Relaxed structures from a DFT study of these cases, among others:
- tricarbonyl(2,3-dimethylbutadiene)ruthenium adsorbed on a full inhibitor layer of ethanol (bound by EtOH → C2H5O* + ½ H2; 5.7 per nm²) on bare Ru(0001)
- the reaction Ru(dmbd)(CO)3 → Ru(dmbd)(CO)2* + CO* (Ru(dmbd)(CO)3 = tricarbonyl(2,3-dimethylbutadiene)ruthenium) at a full inhibitor layer of ethanol (bound by EtOH → C2H5O* + ½ H2; 5.7 per nm²) on bare Ru(0001)
- the reaction Ru(dmbd)(CO)3 → C9H9O3Ru* + H* (by C-H scission; Ru(dmbd)(CO)3 = tricarbonyl(2,3-dimethylbutadiene)ruthenium) at a full inhibitor layer of ethanol (bound by EtOH → C2H5O* + ½ H2; 5.7 per nm²) on bare Ru(0001)
- the reaction [C2H5O]* + Ru(dmbd)(CO)3 → [C2H5O]Ru(dmbd)(CO)2* + CO (Ru(dmbd)(CO)3 = tricarbonyl(2,3-dimethylbutadiene)ruthenium) at a full inhibitor layer of ethanol (bound by EtOH → C2H5O* + ½ H2; 5.7 per nm²) on bare Ru(0001)
- tricarbonyl(2,3-dimethylbutadiene)ruthenium adsorbed on a full inhibitor layer of ethanol (bound by EtOH → C2H5O* + ½ H2; 5.7 per nm²), less one molecule per cell, on bare Ru(0001)
- the reaction [C2H5O]* + Ru(dmbd)(CO)3 → [C2H5O]Ru(dmbd)(CO)2* + CO (Ru(dmbd)(CO)3 = tricarbonyl(2,3-dimethylbutadiene)ruthenium) at a full inhibitor layer of ethanol (bound by EtOH → C2H5O* + ½ H2; 5.7 per nm²), less one molecule per cell, on bare Ru(0001)
- the reaction Ru(dmbd)(CO)3 → Ru(dmbd)(CO)2* + CO* (Ru(dmbd)(CO)3 = tricarbonyl(2,3-dimethylbutadiene)ruthenium) at a full inhibitor layer of ethanol (bound by EtOH → C2H5O* + ½ H2; 5.7 per nm²), less one molecule per cell, on bare Ru(0001)
- the reaction Ru(dmbd)(CO)3 → Ru(dmbd)(CO)3* (between the inhibitors; Ru(dmbd)(CO)3 = tricarbonyl(2,3-dimethylbutadiene)ruthenium) at a full inhibitor layer of ethanol (bound by EtOH → C2H5O* + ½ H2; 5.7 per nm²), less one molecule per cell, on bare Ru(0001)

They can include metastable forms and reference structures, such as a clean host or a free molecule. Learned potentials proposed many of the starting structures, and made any amorphous part.

A slab (C25H50O11Ru101), relaxed in r2SCAN+rVV10 with the first 50 atoms held:
187
Lattice="13.485 0 0 -6.7425 11.6784 0 0 0 30" pbc="T T F"
Ru 0 1.557 6
Ru 2.697 1.557 6
Ru 5.394 1.557 6
Ru 8.091 1.557 6
Ru 10.788 1.557 6
Ru -1.349 3.893 6
Ru 1.348 3.893 6
Ru 4.045 3.893 6
Ru 6.742 3.893 6
Ru 9.439 3.893 6
Ru -2.697 6.229 6
Ru 0 6.229 6
Ru 2.697 6.229 6
Ru 5.394 6.229 6
Ru 8.091 6.229 6
Ru -4.046 8.564 6
Ru -1.349 8.564 6
Ru 1.348 8.564 6
Ru 4.045 8.564 6
Ru 6.742 8.564 6
Ru -5.394 10.9 6
Ru -2.697 10.9 6
Ru 0 10.9 6
Ru 2.697 10.9 6
Ru 5.394 10.9 6
Ru 1.348 0.779 8.126
Ru 4.045 0.779 8.126
Ru 6.742 0.779 8.126
Ru 9.439 0.779 8.126
Ru 12.136 0.779 8.126
Ru 0 3.114 8.126
Ru 2.697 3.114 8.126
Ru 5.394 3.114 8.126
Ru 8.091 3.114 8.126
Ru 10.788 3.114 8.126
Ru -1.349 5.45 8.126
Ru 1.348 5.45 8.126
Ru 4.045 5.45 8.126
Ru 6.742 5.45 8.126
Ru 9.439 5.45 8.126
Ru -2.697 7.786 8.126
Ru 0 7.786 8.126
Ru 2.697 7.786 8.126
Ru 5.394 7.786 8.126
Ru 8.091 7.786 8.126
Ru -4.046 10.121 8.126
Ru -1.349 10.121 8.126
Ru 1.348 10.121 8.126
Ru 4.045 10.121 8.126
Ru 6.742 10.121 8.126
Ru 0.017 1.558 10.233
Ru -1.356 3.907 10.248
Ru 4.051 3.899 10.247
Ru 0 6.223 10.225
Ru 8.096 6.238 10.245
Ru -4.061 8.556 10.241
Ru -1.33 8.565 10.249
Ru 4.049 8.567 10.218
Ru -0.009 10.902 10.245
Ru 2.713 10.901 10.245
Ru 2.684 1.556 10.25
Ru 5.404 1.554 10.256
Ru 8.084 1.57 10.26
Ru 10.775 1.562 10.255
Ru 1.358 3.902 10.278
Ru 6.734 3.888 10.256
Ru 9.441 3.889 10.258
Ru -2.698 6.216 10.271
Ru 2.695 6.224 10.269
Ru 5.395 6.233 10.279
Ru 1.342 8.557 10.276
Ru 6.743 8.556 10.271
Ru -5.389 10.903 10.255
Ru -2.691 10.909 10.252
Ru 5.386 10.894 10.265
Ru 1.312 0.726 12.327
Ru 4.04 0.822 12.305
Ru 6.771 0.754 12.322
Ru 9.394 0.75 12.311
Ru 12.1 0.814 12.271
Ru -0.025 3.084 12.289
Ru 2.722 3.101 12.31
Ru 5.351 3.1 12.318
Ru 10.829 3.103 12.322
Ru 8.084 3.158 12.316
Ru 4.035 5.442 12.301
Ru 9.421 5.435 12.308
Ru -1.338 5.465 12.312
Ru 1.349 5.455 12.333
Ru 6.765 5.45 12.319
Ru -2.719 7.816 12.287
Ru 0.019 7.751 12.32
Ru 2.739 7.802 12.31
Ru 5.398 7.797 12.335
Ru 8.059 7.794 12.303
Ru -4.005 10.086 12.291
Ru -1.382 10.085 12.313
Ru 4.049 10.092 12.306
Ru 1.326 10.153 12.288
Ru 6.8 10.162 12.331
O -0.037 6.179 13.844
O 4.048 8.62 13.848
O 4.025 2.334 13.879
O -1.292 2.375 13.859
O 8.133 4.674 13.868
O -2.641 9.3 13.876
O 1.368 11.629 13.868
O -6.288 11.457 14.033
H -4.504 10.72 14.751
C -5.47 11.082 15.125
H 3.143 4.462 15.213
H 9.566 6.524 15.179
C -1.111 2.303 15.267
C 3.868 2.447 15.285
C 8.349 4.761 15.266
C -0.076 6.081 15.265
H 7.836 6.849 15.344
C 4.044 8.728 15.269
C -2.431 9.191 15.28
H 7.117 9.153 15.347
H -1.233 10.959 15.262
C 1.446 11.569 15.287
H 11.634 0.305 15.365
H 4.897 4.329 15.422
H -1.644 8.446 15.44
H 8.325 2.019 15.49
H -0.06 2.052 15.452
H 9.194 4.108 15.518
H 0.189 5.052 15.534
H 1.897 6.853 15.53
H 4.642 9.604 15.536
H 6.686 1.386 15.611
H 2.899 2.006 15.55
H -1.109 6.265 15.587
H 4.03 6.602 15.578
H 5.638 7.322 15.575
H 0.633 8.086 15.568
H 3.011 8.906 15.587
H 0.826 10.732 15.628
H 2.484 11.351 15.558
H 1.472 0.303 15.728
H 10.416 1.555 15.693
H -1.314 3.295 15.689
C 3.936 3.893 15.712
C 8.646 6.187 15.667
H -3.353 8.811 15.734
H 4.655 1.856 15.769
H 7.455 4.376 15.773
C 7.726 1.197 15.885
C 11.454 1.265 15.856
C 0.886 7.067 15.878
C 4.603 7.474 15.895
C -2.024 10.521 15.876
H -2.854 11.226 15.897
C 7.371 10.012 15.977
H 6.464 10.378 16.462
H 3.813 3.985 16.795
H 8.766 6.268 16.752
H -5.416 9.684 16.751
H 11.619 1.163 16.932
H -1.653 10.384 16.895
H 7.818 1.183 16.975
H 0.862 7.008 16.97
H 4.568 7.543 16.986
H 6.491 5.644 17.628
O 10.01 3.434 17.918
H 7.064 7.636 17.912
H 6.605 3.997 18.267
O -2.514 7.791 18.337
C 6.349 5.029 18.516
C 9.774 4.301 18.631
H 5.283 5.048 18.762
C -3.113 6.999 18.913
C 7.065 7.957 18.952
H 7.731 8.813 19.05
H 6.054 8.304 19.192
C 7.137 5.502 19.699
Ru 9.345 5.694 19.862
C 7.462 6.874 19.909
H 7.523 3.524 20.449
C 7.637 4.577 20.682
C 8.248 7.172 21.075
C -2.885 5.249 21.234
H 8.622 8.187 21.155
H 7.543 4.805 21.737
H 8.004 6.715 22.026
O -2.174 4.993 22.094

A slab (C16H40O8Ru100), relaxed in r2SCAN+rVV10 with the first 50 atoms held:
164
Lattice="13.485 0 0 -6.7425 11.6784 0 0 0 25" pbc="T T F"
Ru 0 1.557 6
Ru 2.697 1.557 6
Ru 5.394 1.557 6
Ru 8.091 1.557 6
Ru 10.788 1.557 6
Ru -1.349 3.893 6
Ru 1.348 3.893 6
Ru 4.045 3.893 6
Ru 6.742 3.893 6
Ru 9.439 3.893 6
Ru -2.697 6.229 6
Ru 0 6.229 6
Ru 2.697 6.229 6
Ru 5.394 6.229 6
Ru 8.091 6.229 6
Ru -4.046 8.564 6
Ru -1.349 8.564 6
Ru 1.348 8.564 6
Ru 4.045 8.564 6
Ru 6.742 8.564 6
Ru -5.394 10.9 6
Ru -2.697 10.9 6
Ru 0 10.9 6
Ru 2.697 10.9 6
Ru 5.394 10.9 6
Ru 1.348 0.779 8.126
Ru 4.045 0.779 8.126
Ru 6.742 0.779 8.126
Ru 9.439 0.779 8.126
Ru 12.136 0.779 8.126
Ru 0 3.114 8.126
Ru 2.697 3.114 8.126
Ru 5.394 3.114 8.126
Ru 8.091 3.114 8.126
Ru 10.788 3.114 8.126
Ru -1.349 5.45 8.126
Ru 1.348 5.45 8.126
Ru 4.045 5.45 8.126
Ru 6.742 5.45 8.126
Ru 9.439 5.45 8.126
Ru -2.697 7.786 8.126
Ru 0 7.786 8.126
Ru 2.697 7.786 8.126
Ru 5.394 7.786 8.126
Ru 8.091 7.786 8.126
Ru -4.046 10.121 8.126
Ru -1.349 10.121 8.126
Ru 1.348 10.121 8.126
Ru 4.045 10.121 8.126
Ru 6.742 10.121 8.126
Ru 0.017 1.557 10.232
Ru -1.357 3.906 10.247
Ru 4.051 3.899 10.247
Ru 0 6.223 10.224
Ru 8.097 6.238 10.247
Ru -4.061 8.555 10.241
Ru -1.33 8.565 10.248
Ru 4.049 8.566 10.217
Ru -0.009 10.902 10.244
Ru 2.713 10.901 10.244
Ru 2.684 1.556 10.251
Ru 5.404 1.553 10.256
Ru 8.084 1.571 10.262
Ru 10.775 1.562 10.255
Ru 1.358 3.901 10.276
Ru 6.734 3.888 10.257
Ru 9.44 3.89 10.26
Ru -2.699 6.215 10.274
Ru 2.696 6.223 10.267
Ru 5.396 6.232 10.28
Ru 1.342 8.557 10.275
Ru 6.742 8.556 10.27
Ru -5.389 10.903 10.256
Ru -2.691 10.909 10.252
Ru 5.386 10.894 10.265
Ru 1.314 0.725 12.33
Ru 9.396 0.749 12.311
Ru 4.04 0.822 12.306
Ru 6.771 0.752 12.322
Ru 12.1 0.812 12.272
Ru -0.024 3.083 12.288
Ru 2.721 3.101 12.309
Ru 5.351 3.099 12.317
Ru 10.83 3.104 12.322
Ru 8.084 3.16 12.319
Ru 4.035 5.442 12.3
Ru 6.768 5.45 12.32
Ru 9.42 5.435 12.313
Ru -1.336 5.463 12.312
Ru 1.351 5.454 12.33
Ru -2.718 7.815 12.287
Ru 0.019 7.752 12.318
Ru 2.738 7.802 12.309
Ru 5.397 7.798 12.335
Ru 8.059 7.794 12.304
Ru -4.005 10.087 12.291
Ru -1.383 10.085 12.311
Ru 4.048 10.092 12.305
Ru 1.325 10.152 12.287
Ru 6.799 10.163 12.331
O -0.029 6.179 13.841
O 4.043 8.619 13.845
O 4.018 2.337 13.878
O -1.29 2.38 13.858
O 8.127 4.684 13.88
O -2.639 9.301 13.876
O 1.369 11.624 13.866
O -6.292 11.455 14.034
H -4.536 10.676 14.783
C -5.497 11.065 15.14
H 3.091 4.467 15.206
H 9.574 6.503 15.216
H -1.231 10.992 15.22
C -1.113 2.334 15.265
C 3.852 2.464 15.282
C 8.298 4.781 15.287
C -0.047 6.087 15.262
C 4.042 8.732 15.266
C -2.413 9.216 15.278
C 1.441 11.572 15.285
H 11.571 0.361 15.419
H 4.85 4.362 15.374
H 7.854 6.885 15.351
H -1.613 8.485 15.44
H 7.044 9.159 15.35
H 2.886 2.015 15.547
H 8.274 2.025 15.466
H -0.071 2.051 15.46
H 0.228 5.061 15.532
H 1.926 6.866 15.494
H 5.642 7.331 15.546
H 0.661 8.096 15.54
H 4.632 9.614 15.526
H 6.65 1.361 15.584
H 9.109 4.1 15.575
H -1.076 6.268 15.598
H 4.037 6.611 15.606
H 3.009 8.902 15.588
H 0.833 10.726 15.626
H 2.481 11.374 15.565
H 1.456 0.283 15.743
H 10.387 1.654 15.687
H -1.281 3.342 15.663
C 3.903 3.916 15.693
C 8.636 6.198 15.688
H -3.326 8.832 15.749
H 4.642 1.888 15.777
H 7.372 4.437 15.766
C -2.018 10.561 15.845
H -2.854 11.259 15.849
C 7.691 1.195 15.869
C 11.415 1.342 15.877
C 0.92 7.081 15.855
C 4.619 7.487 15.894
C 7.297 10.016 15.981
H 6.381 10.408 16.428
H 3.807 4.019 16.777
H 8.735 6.279 16.775
H -5.53 9.677 16.787
H 0.914 7.03 16.947
H -1.643 10.456 16.867
H 7.772 1.195 16.959
H 11.567 1.265 16.957
H 4.619 7.569 16.984

A slab (C25H50O11Ru101), relaxed in r2SCAN+rVV10 with the first 50 atoms held:
187
Lattice="13.485 0 0 -6.7425 11.6784 0 0 0 30" pbc="T T F"
Ru 0 1.557 6
Ru 2.697 1.557 6
Ru 5.394 1.557 6
Ru 8.091 1.557 6
Ru 10.788 1.557 6
Ru -1.349 3.893 6
Ru 1.348 3.893 6
Ru 4.045 3.893 6
Ru 6.742 3.893 6
Ru 9.439 3.893 6
Ru -2.697 6.229 6
Ru 0 6.229 6
Ru 2.697 6.229 6
Ru 5.394 6.229 6
Ru 8.091 6.229 6
Ru -4.046 8.564 6
Ru -1.349 8.564 6
Ru 1.348 8.564 6
Ru 4.045 8.564 6
Ru 6.742 8.564 6
Ru -5.394 10.9 6
Ru -2.697 10.9 6
Ru 0 10.9 6
Ru 2.697 10.9 6
Ru 5.394 10.9 6
Ru 1.348 0.779 8.126
Ru 4.045 0.779 8.126
Ru 6.742 0.779 8.126
Ru 9.439 0.779 8.126
Ru 12.136 0.779 8.126
Ru 0 3.114 8.126
Ru 2.697 3.114 8.126
Ru 5.394 3.114 8.126
Ru 8.091 3.114 8.126
Ru 10.788 3.114 8.126
Ru -1.349 5.45 8.126
Ru 1.348 5.45 8.126
Ru 4.045 5.45 8.126
Ru 6.742 5.45 8.126
Ru 9.439 5.45 8.126
Ru -2.697 7.786 8.126
Ru 0 7.786 8.126
Ru 2.697 7.786 8.126
Ru 5.394 7.786 8.126
Ru 8.091 7.786 8.126
Ru -4.046 10.121 8.126
Ru -1.349 10.121 8.126
Ru 1.348 10.121 8.126
Ru 4.045 10.121 8.126
Ru 6.742 10.121 8.126
Ru 0.01 1.546 10.229
Ru 5.399 1.546 10.229
Ru 2.684 1.551 10.235
Ru 8.089 1.563 10.242
Ru 4.056 3.909 10.242
Ru 9.437 3.898 10.243
Ru 0.012 6.229 10.226
Ru 5.381 6.227 10.216
Ru -4.042 8.566 10.248
Ru 4.061 8.564 10.249
Ru 6.74 8.556 10.236
Ru 2.701 10.899 10.243
Ru 5.388 10.893 10.25
Ru 10.797 1.552 10.264
Ru -1.351 3.894 10.261
Ru 1.353 3.891 10.28
Ru 6.748 3.888 10.259
Ru -2.701 6.226 10.276
Ru 2.709 6.209 10.256
Ru 8.093 6.248 10.251
Ru -1.337 8.564 10.286
Ru 1.33 8.563 10.251
Ru -5.39 10.893 10.27
Ru -2.69 10.885 10.263
Ru -0.013 10.89 10.262
Ru 1.374 0.754 12.335
Ru 4.062 0.819 12.26
Ru 6.8 0.798 12.287
Ru 9.375 0.776 12.298
Ru 12.143 0.81 12.279
Ru -0.028 3.07 12.291
Ru 2.747 3.109 12.294
Ru 5.346 3.079 12.28
Ru 8.11 3.103 12.293
Ru 9.45 5.426 12.298
Ru -1.28 5.482 12.304
Ru 1.348 5.454 12.308
Ru 4.019 5.476 12.302
Ru 0.026 7.736 12.312
Ru -2.705 7.788 12.318
Ru 2.728 7.753 12.253
Ru -4.038 10.125 12.292
Ru 1.401 10.084 12.301
Ru 3.967 10.126 12.312
Ru 6.7 10.167 12.3
Ru 10.815 3.107 12.406
Ru 6.689 5.438 12.448
Ru 5.388 7.776 12.421
Ru 8.091 7.751 12.405
Ru -1.353 10.131 12.352
O 9.493 3.948 13.821
O -1.244 2.227 13.871
O 4.084 2.275 13.855
O 0.162 6.145 13.932
O 7.962 1.197 13.983
C 6.247 8.731 13.978
O 2.699 9.969 14.039
C 6.569 4.729 14.157
C 8.979 7.463 14.154
O 1.455 0.775 14.292
O -1.649 10.305 14.293
O 6.204 9.896 14.408
O -3.392 7.749 14.563
H -5.009 10.444 14.688
Ru 7.086 7.11 14.765
H 1.872 8.232 14.805
H 3.644 8.272 14.759
H -1.743 4.547 14.949
H -3.578 11.445 14.903
H -1.195 8.409 14.957
C 2.75 8.875 14.964
C -4.67 11.438 15.037
H 6.459 0.331 15.084
O 6.498 4.021 15.095
C 7.532 0.529 15.18
C 9.703 3.977 15.233
C 0.648 5.741 15.223
H 1.742 5.792 15.195
C -1.042 9.457 15.233
H 0.046 9.624 15.242
H 1.305 11.248 15.214
H 5.043 11.519 15.186
H 10.418 0.946 15.269
C 12.35 1.912 15.269
C 4.121 2.3 15.284
H -0.09 1.646 15.435
H 3.648 4.387 15.374
H 0.379 4.686 15.354
H -2.801 5.881 15.391
H 2.246 3.305 15.462
C 11.434 0.77 15.631
H 5.161 2.398 15.593
H 9.83 2.943 15.559
C -2.593 4.831 15.573
H 3.744 1.347 15.65
H 8.786 4.366 15.685
H -1.37 2.81 15.84
C 3.28 3.443 15.788
H 4.591 6.251 16.063
C 5.427 6.92 16.249
H -4.967 9.023 16.209
H 0.521 7.592 16.335
C 7.599 8.469 16.339
C 7.797 1.318 16.445
H 7.381 2.322 16.377
H -0.963 6.636 16.364
C 0.124 6.578 16.367
H 5.153 7.96 16.376
C 2.786 9.363 16.4
H 3.626 10.045 16.546
C -5.033 11.623 16.504
H -2.314 4.704 16.623
H 6.745 9.091 16.584
H -2.692 9.495 16.608
C -1.627 9.731 16.606
H 11.401 0.651 16.719
H 8.861 1.388 16.675
H 1.865 9.881 16.677
H -6.095 11.427 16.662
H 1.918 0.975 16.803
H 3.306 3.499 16.88
C 6.549 6.383 16.929
C 7.729 7.17 16.919
H -1.508 10.786 16.869
H -3.625 7.2 17.08
H 2.91 8.511 17.074
H -4.455 10.959 17.149
H 7.314 0.8 17.28
H 0.443 6.121 17.309
H 7.373 4.436 17.447
H 5.611 4.499 17.36
H -1.135 9.125 17.373
C 6.501 5.062 17.629
H 9.142 5.659 17.582
C 9.004 6.738 17.571
H 8.999 7.082 18.612
H 6.465 5.267 18.705

A slab (C16H40O8Ru100), relaxed in r2SCAN+rVV10 with the first 50 atoms held:
164
Lattice="13.485 0 0 -6.7425 11.6784 0 0 0 25" pbc="T T F"
Ru 0 1.557 6
Ru 2.697 1.557 6
Ru 5.394 1.557 6
Ru 8.091 1.557 6
Ru 10.788 1.557 6
Ru -1.349 3.893 6
Ru 1.348 3.893 6
Ru 4.045 3.893 6
Ru 6.742 3.893 6
Ru 9.439 3.893 6
Ru -2.697 6.229 6
Ru 0 6.229 6
Ru 2.697 6.229 6
Ru 5.394 6.229 6
Ru 8.091 6.229 6
Ru -4.046 8.564 6
Ru -1.349 8.564 6
Ru 1.348 8.564 6
Ru 4.045 8.564 6
Ru 6.742 8.564 6
Ru -5.394 10.9 6
Ru -2.697 10.9 6
Ru 0 10.9 6
Ru 2.697 10.9 6
Ru 5.394 10.9 6
Ru 1.348 0.779 8.126
Ru 4.045 0.779 8.126
Ru 6.742 0.779 8.126
Ru 9.439 0.779 8.126
Ru 12.136 0.779 8.126
Ru 0 3.114 8.126
Ru 2.697 3.114 8.126
Ru 5.394 3.114 8.126
Ru 8.091 3.114 8.126
Ru 10.788 3.114 8.126
Ru -1.349 5.45 8.126
Ru 1.348 5.45 8.126
Ru 4.045 5.45 8.126
Ru 6.742 5.45 8.126
Ru 9.439 5.45 8.126
Ru -2.697 7.786 8.126
Ru 0 7.786 8.126
Ru 2.697 7.786 8.126
Ru 5.394 7.786 8.126
Ru 8.091 7.786 8.126
Ru -4.046 10.121 8.126
Ru -1.349 10.121 8.126
Ru 1.348 10.121 8.126
Ru 4.045 10.121 8.126
Ru 6.742 10.121 8.126
Ru 0.013 1.546 10.243
Ru 2.681 1.551 10.239
Ru 5.4 1.551 10.237
Ru 8.084 1.563 10.247
Ru 4.051 3.904 10.249
Ru 9.436 3.891 10.226
Ru 0.007 6.23 10.217
Ru -4.059 8.566 10.243
Ru -1.327 8.578 10.249
Ru 4.049 8.568 10.234
Ru -2.698 10.891 10.24
Ru 2.719 10.899 10.243
Ru 10.789 1.561 10.268
Ru -1.361 3.89 10.271
Ru 1.354 3.897 10.295
Ru 6.738 3.882 10.256
Ru -2.703 6.21 10.274
Ru 2.699 6.223 10.268
Ru 5.387 6.227 10.257
Ru 8.101 6.241 10.251
Ru 1.347 8.553 10.253
Ru 6.749 8.567 10.266
Ru -5.386 10.9 10.275
Ru -0.011 10.908 10.251
Ru 5.39 10.894 10.277
Ru 1.308 10.098 12.248
Ru 9.367 0.735 12.314
Ru 4.061 0.831 12.265
Ru 6.806 0.789 12.33
Ru 12.119 0.797 12.294
Ru -0.023 3.075 12.298
Ru 2.734 3.114 12.31
Ru 5.374 3.113 12.319
Ru 8.094 3.133 12.285
Ru -1.297 5.483 12.303
Ru 1.348 5.475 12.33
Ru 4.062 5.462 12.304
Ru 6.709 5.471 12.28
Ru 9.423 5.458 12.326
Ru -2.719 7.761 12.26
Ru 0.012 7.759 12.299
Ru 2.774 7.82 12.333
Ru 5.441 7.75 12.295
Ru 8.092 7.75 12.302
Ru -3.982 10.09 12.33
Ru -1.404 10.124 12.322
Ru 4.029 10.066 12.342
Ru 6.751 10.111 12.311
Ru 1.339 0.75 12.36
Ru 10.798 3.106 12.411
O 4.08 2.246 13.845
O 9.29 3.949 13.833
O -1.31 2.293 13.859
O 0.006 6.313 13.853
O 8.092 0.68 14.057
O 3.354 8.984 14.062
O -2.618 10.069 14.071
H 1.138 10.259 14.32
O 1.271 0.672 14.35
H -2.512 7.977 14.364
H 6.749 10.691 14.44
H 5.208 8.087 14.478
H -5.001 10.385 14.705
C -2.396 8.956 14.912
C -5.789 11.122 14.909
C 1.298 11.217 14.892
C 4.298 8.493 14.992
H 10.129 1.301 15.237
C 9.01 4.105 15.229
H 3.372 6.58 15.21
H -1.348 8.977 15.236
H 11.462 0.149 15.287
C 4.137 1.979 15.251
C 12.074 2.209 15.276
H 7.929 4.255 15.326
H 9.442 6.201 15.297
C 0.076 6.507 15.267
H 3.772 0.958 15.406
H 0.691 7.397 15.445
H 2.266 11.085 15.386
H -0.792 11.367 15.359
H 1.667 5.11 15.529
H 5.188 2.03 15.55
H -1.755 3.181 15.649
H -2.644 5.169 15.624
H -0.938 6.708 15.629
H 4.659 9.337 15.597
C 11.114 1.114 15.67
H -0.401 2.022 15.654
H 2.253 2.88 15.666
H 9.272 3.168 15.729
H 0.062 4.411 15.729
H 3.639 3.991 15.802
C 9.767 5.283 15.793
H -4.351 8.704 15.795
C 0.67 5.293 15.929
C 3.702 7.404 15.851
C 0.165 11.333 15.884
C 3.289 2.974 15.996
C -3.328 8.928 16.102
H 2.843 7.78 16.411
C -6.004 11.209 16.412
H 7.021 0.57 16.47
H 4.444 7.021 16.557
H -3.315 9.893 16.613
H 0.165 10.479 16.567
H 13.365 0.149 16.669
H 11.02 1.053 16.758
H -3.007 8.155 16.806
H 7.325 10.212 16.83
H 9.586 5.374 16.867
H -5.115 11.644 16.876
H 0.743 5.436 17.01
H 3.336 2.788 17.073

A slab (C25H50O11Ru101), relaxed in r2SCAN+rVV10 with the first 50 atoms held:
187
Lattice="13.485 0 0 -6.7425 11.6784 0 0 0 30" pbc="T T F"
Ru 0 1.557 6
Ru 2.697 1.557 6
Ru 5.394 1.557 6
Ru 8.091 1.557 6
Ru 10.788 1.557 6
Ru -1.349 3.893 6
Ru 1.348 3.893 6
Ru 4.045 3.893 6
Ru 6.742 3.893 6
Ru 9.439 3.893 6
Ru -2.697 6.229 6
Ru 0 6.229 6
Ru 2.697 6.229 6
Ru 5.394 6.229 6
Ru 8.091 6.229 6
Ru -4.046 8.564 6
Ru -1.349 8.564 6
Ru 1.348 8.564 6
Ru 4.045 8.564 6
Ru 6.742 8.564 6
Ru -5.394 10.9 6
Ru -2.697 10.9 6
Ru 0 10.9 6
Ru 2.697 10.9 6
Ru 5.394 10.9 6
Ru 1.348 0.779 8.126
Ru 4.045 0.779 8.126
Ru 6.742 0.779 8.126
Ru 9.439 0.779 8.126
Ru 12.136 0.779 8.126
Ru 0 3.114 8.126
Ru 2.697 3.114 8.126
Ru 5.394 3.114 8.126
Ru 8.091 3.114 8.126
Ru 10.788 3.114 8.126
Ru -1.349 5.45 8.126
Ru 1.348 5.45 8.126
Ru 4.045 5.45 8.126
Ru 6.742 5.45 8.126
Ru 9.439 5.45 8.126
Ru -2.697 7.786 8.126
Ru 0 7.786 8.126
Ru 2.697 7.786 8.126
Ru 5.394 7.786 8.126
Ru 8.091 7.786 8.126
Ru -4.046 10.121 8.126
Ru -1.349 10.121 8.126
Ru 1.348 10.121 8.126
Ru 4.045 10.121 8.126
Ru 6.742 10.121 8.126
Ru 5.395 1.547 10.228
Ru 0.01 1.551 10.224
Ru 2.686 1.555 10.233
Ru 8.091 1.57 10.241
Ru 0.012 6.231 10.226
Ru 5.385 6.222 10.22
Ru 6.748 8.544 10.219
Ru 1.331 8.564 10.249
Ru 4.048 8.571 10.237
Ru 2.699 10.896 10.235
Ru 10.798 1.552 10.263
Ru -1.347 3.891 10.253
Ru 1.358 3.894 10.274
Ru 4.05 3.913 10.252
Ru 6.751 3.89 10.278
Ru 9.439 3.887 10.262
Ru -2.71 6.228 10.254
Ru 2.704 6.21 10.259
Ru 8.097 6.238 10.266
Ru -4.055 8.546 10.285
Ru -1.341 8.567 10.254
Ru -5.396 10.893 10.256
Ru -2.689 10.875 10.27
Ru -0.012 10.883 10.261
Ru 5.393 10.893 10.251
Ru 1.371 0.746 12.315
Ru 4.061 0.816 12.255
Ru 6.796 0.795 12.267
Ru 9.388 0.768 12.282
Ru 12.157 0.811 12.282
Ru -0.019 3.072 12.286
Ru 2.745 3.105 12.3
Ru 5.35 3.091 12.283
Ru 8.095 3.088 12.333
Ru 9.466 5.438 12.31
Ru -1.289 5.499 12.298
Ru 1.344 5.454 12.3
Ru 4.051 5.494 12.335
Ru 0.005 7.743 12.314
Ru -2.703 7.753 12.342
Ru 2.72 7.764 12.258
Ru 5.345 7.761 12.326
Ru -4.051 10.132 12.323
Ru 1.402 10.092 12.307
Ru 3.972 10.141 12.303
Ru 6.71 10.14 12.277
Ru 10.843 3.103 12.396
Ru 6.706 5.422 12.403
Ru -1.341 10.13 12.358
Ru 8.081 7.744 12.548
O 4.062 2.281 13.85
O 9.553 3.968 13.808
C 6.575 8.504 13.803
O 7.968 1.29 13.93
O -1.19 2.234 13.877
O 0.164 6.153 13.911
C -3.965 7.978 13.928
O 2.736 10.231 14.024
O 1.47 0.649 14.275
C 6.679 4.841 14.321
O 6.542 9.659 14.335
H -4.733 10.33 14.337
O -1.508 10.373 14.298
Ru 6.107 6.697 14.762
H 2.553 8.305 14.797
H -3.451 11.467 14.792
C -4.535 11.304 14.863
O 6.852 3.851 14.969
H -1.674 4.721 14.991
H -1.398 8.442 15.005
H 0.109 9.348 15.042
C 3.016 9.279 15.049
H 6.353 0.924 15.135
H 1.782 5.793 15.103
O -3.812 8.105 15.104
H 4.098 9.119 15.059
H 0.856 11.361 15.126
H 5.406 11.484 15.144
C 7.434 0.76 15.154
C 9.808 3.993 15.215
C 0.692 5.764 15.19
C -0.978 9.437 15.199
H 10.659 0.744 15.261
C -1.028 1.926 15.271
C 4.04 2.308 15.281
H 1.932 2.62 15.29
H -2.867 5.982 15.331
H 0.038 1.772 15.441
H 0.408 4.718 15.357
H 10.049 2.969 15.509
H 2.894 4.101 15.465
C 11.69 0.676 15.616
H 4.043 1.275 15.641
H 4.962 2.784 15.611
C -2.577 4.956 15.558
H 8.876 4.272 15.697
H -1.365 2.788 15.85
C 2.818 3.052 15.755
H 3.582 6.041 15.939
C 4.466 6.632 16.15
H 0.667 7.648 16.226
H 7.731 8.446 16.238
C 0.251 6.647 16.329
C -4.953 11.124 16.311
C 8.026 1.355 16.411
H -0.833 6.726 16.391
H 4.244 7.659 16.406
C 6.771 7.967 16.368
C 2.556 9.755 16.414
H -6.028 10.954 16.37
H 9.101 1.189 16.475
H 7.826 2.421 16.478
H 1.477 9.899 16.463
H -2.345 4.888 16.626
H 5.95 8.651 16.569
C -1.292 9.861 16.621
H 11.683 0.525 16.701
H 3.041 10.697 16.667
H 2.711 2.99 16.842
C 5.533 5.961 16.827
H -2.37 9.859 16.776
H -4.439 10.274 16.761
H -0.916 10.868 16.818
H 2.041 0.346 16.879
C 6.766 6.654 16.899
H 8.886 6.46 17.002
H 6.138 3.903 17.166
H 2.827 9.017 17.173
H 7.567 0.86 17.271
H 4.397 4.203 17.27
H 0.623 6.222 17.266
H -0.841 9.176 17.343
H 8.015 4.968 17.435
C 5.378 4.62 17.47
C 8.001 6.055 17.492
H 5.466 4.756 18.553
H 8.058 6.329 18.552
